Relaxed crystal structures

KSi6O2N7 (Cm), relaxed in HSE06:
{"group": "Cm", "cell": {"a": 9.498, "b": 9.569, "c": 4.857, "beta": 120.54}, "sites": [["K", "2a", 0, 0, 0], ["Si", "4b", 0.01, 0.337, 0.5494], ["Si", "4b", 0.2045, 0.3394, 0.2371], ["Si", "4b", 0.3195, 0.165, 0.8527], ["O", "2a", 0.2607, 0, 0.8183], ["O", "2a", 0.5165, 0, 0.6414], ["N", "2a", 0.7785, 0, 0.3312], ["N", "4b", 0.0089, 0.3133, 0.1992], ["N", "4b", 0.1791, 0.268, 0.8776], ["N", "4b", 0.3322, 0.2184, 0.527]]}

BaSi6ON8 (Imm2), relaxed in HSE06:
{"group": "Imm2", "cell": {"a": 8.121, "b": 9.708, "c": 4.835}, "sites": [["Ba", "2a", 0, 0, 0], ["Si", "4d", 0, 0.3389, 0.4564], ["Si", "8e", 0.1958, 0.3407, 0.9603], ["O", "2b", 0, 0.5, 0.3733], ["N", "4c", 0.2283, 0, 0.4298], ["N", "4d", 0, 0.312, 0.8062], ["N", "8e", 0.1746, 0.2774, 0.2986]]}
